Relaxed structures: Ge/Si0.28125Ge0.6875Sn0.03125 on Ge(001)

Each layer is strained to the substrate's lattice, and an alloy is one quasirandom cell.

Bulk Si0.28125Ge0.6875Sn0.03125, strained in its (001) plane (22 Ge, 9 Si and 1 Sn atoms), relaxed in r2SCAN+rVV10:
32
Lattice="7.9903 0 0 0 7.9903 0 0 0 11.1681" pbc="T T T"
Ge 7.89 0 0.622
Si 4.099 7.982 0.62
Ge 4.006 4.004 0.697
Ge 7.981 3.995 0.696
Sn 2.022 0.001 2.068
Ge 1.998 3.996 2.115
Ge 5.993 4.021 2.144
Ge 5.967 7.96 2.103
Ge 5.962 1.98 3.524
Si 6.012 6.007 3.525
Ge 2.028 2.069 3.596
Ge 1.969 5.923 3.595
Si 4.009 1.982 4.942
Ge 7.975 1.977 4.938
Ge 4.032 6.01 4.92
Si 7.949 6.013 4.917
Si 3.98 0.021 6.289
Ge 4.023 3.973 6.287
Ge 7.96 4.026 6.289
Si 0.013 7.962 6.289
Si 1.997 7.986 7.617
Ge 5.993 0 7.666
Ge 2.002 3.999 7.664
Ge 5.987 3.995 7.717
Ge 1.999 1.959 9.038
Si 5.994 2.002 9.038
Ge 2.008 6.031 9.037
Si 5.987 5.988 9.038
Ge 4.042 1.979 10.44
Ge 7.948 2.005 10.418
Ge 4.038 6.011 10.433
Ge 7.953 5.985 10.411

A superlattice of the two layers (81 Ge, 13 Si and 2 Sn atoms), relaxed in r2SCAN:
96
Lattice="7.9903 0 0 0 7.9903 0 0 0 33.7022" pbc="T T T"
Ge 3.998 0.023 0.691
Ge 4.024 3.972 0.734
Ge 7.956 4.029 0.721
Ge 7.981 7.957 0.689
Ge 5.99 0 2.116
Ge 1.992 4.002 2.106
Ge 1.994 7.983 2.102
Ge 5.993 3.996 2.163
Ge 1.988 1.997 3.514
Ge 5.998 1.987 3.544
Ge 2.001 5.993 3.527
Ge 5.985 6.003 3.545
Ge 0.005 1.994 4.948
Ge 3.987 1.994 4.936
Ge 0.002 5.997 4.942
Ge 3.99 5.996 4.951
Ge 3.991 0.003 6.358
Ge 0.001 3.996 6.353
Ge 3.993 3.992 6.353
Ge 0.003 7.989 6.358
Ge 1.996 0 7.767
Ge 5.993 0.001 7.767
Ge 1.997 3.995 7.766
Ge 5.992 3.994 7.766
Ge 1.997 1.995 9.175
Ge 5.995 1.997 9.181
Ge 1.998 5.995 9.175
Ge 5.994 5.993 9.181
Ge 0.005 1.996 10.59
Ge 3.991 1.994 10.586
Ge 0.006 5.994 10.592
Ge 3.991 5.997 10.587
Ge 0.005 0.002 12.008
Ge 3.994 0 12.006
Ge 0.014 3.993 11.999
Ge 3.984 3.995 11.987
Ge 2 0.003 13.429
Ge 5.994 0 13.417
Ge 2.007 3.992 13.429
Ge 5.988 3.995 13.372
Ge 5.987 2.024 14.798
Ge 2.004 5.993 14.841
Ge 5.994 5.966 14.796
Ge 2.009 1.997 14.856
Ge 7.964 2.022 16.223
Ge 4.021 5.996 16.235
Ge 7.972 5.968 16.225
Ge 4.028 1.995 16.26
Ge 7.896 0.002 17.577
Si 4.097 7.978 17.575
Ge 4.007 4.009 17.687
Ge 7.982 3.993 17.685
Sn 2.024 0 19.032
Ge 1.999 3.997 19.098
Ge 5.994 4.023 19.124
Ge 5.968 7.959 19.055
Ge 5.961 1.975 20.487
Si 6.014 6.013 20.489
Ge 2.029 2.066 20.566
Ge 1.968 5.927 20.566
Si 4.011 1.978 21.907
Ge 7.973 1.974 21.9
Ge 4.035 6.013 21.883
Si 7.947 6.016 21.88
Si 3.982 0.021 23.25
Ge 4.025 3.972 23.245
Ge 7.959 4.026 23.247
Si 0.012 7.961 23.249
Ge 5.993 0 24.621
Ge 2.002 3.999 24.619
Si 1.997 7.986 24.569
Ge 5.988 3.995 24.676
Ge 1.998 1.956 25.987
Si 5.994 1.999 25.991
Ge 2.008 6.035 25.986
Si 5.987 5.992 25.99
Ge 4.041 1.975 27.387
Ge 7.948 2.001 27.364
Ge 4.037 6.017 27.379
Ge 7.954 5.989 27.359
Ge 7.89 0 28.744
Si 4.099 7.982 28.74
Ge 4.003 4.005 28.797
Ge 7.982 3.994 28.797
Sn 2.023 0.001 30.193
Ge 1.998 3.996 30.211
Ge 5.992 4.022 30.232
Ge 5.964 7.961 30.225
Ge 5.958 1.999 31.626
Si 6.01 5.989 31.625
Ge 2.029 2.084 31.705
Ge 1.967 5.909 31.702
Si 4.011 2.02 33.045
Ge 7.97 2.014 33.035
Ge 4.035 5.97 33.02
Si 7.942 5.976 33.011
